Relaxed structures from a DFT study of these cases:
- bulk wurtzite GaN; stress-free
- bulk rock-salt TiN; stress-free
- a shorted capacitor of wurtzite GaN (0001) between N-ended TiN(111) electrodes; 8 cation planes thick, rock-salt TiN strained to fit the film, abrupt single-domain model

They can include metastable forms, forms that only their symmetry keeps from distorting, and reference structures, such as a clean host or a free molecule. Many lattices were held, and may come from another functional. Learned potentials proposed many of the starting structures, and made any amorphous part.

A periodic stack of film and electrode (8 Ga, 14 N and 5 Ti atoms), relaxed in r2SCAN+rVV10 with its third lattice vector free:
27
Lattice="3.1813 0 0 -1.5906 2.7551 0 1.6156 -0.9842 33.8971" pbc="T T T"
Ga 1.58 2.739 0.041
N 3.174 -0.011 1.996
Ga 1.583 0.908 2.631
N 1.585 0.911 4.583
Ga 3.176 -0.007 5.218
N 3.183 -0.01 7.169
Ga 1.593 0.908 7.804
N 1.596 0.905 9.754
Ga 3.186 -0.014 10.388
N 3.195 -0.02 12.337
Ga 1.605 0.898 12.97
N 1.606 0.893 14.92
Ga 3.197 -0.026 15.553
N 3.201 -0.032 17.503
Ga 1.611 0.887 18.137
N 1.616 0.896 20.08
Ti 0.04 1.923 21.007
N 3.209 -0.079 22.267
Ti 1.613 0.839 23.454
N 0.032 1.76 24.625
Ti 3.221 -0.116 25.785
N 1.626 0.84 26.908
Ti 0.029 1.738 28.382
N 3.212 -0.091 29.009
N 0.027 1.75 30.983
Ti 3.2 -0.09 31.252
N 3.197 -0.083 33.292
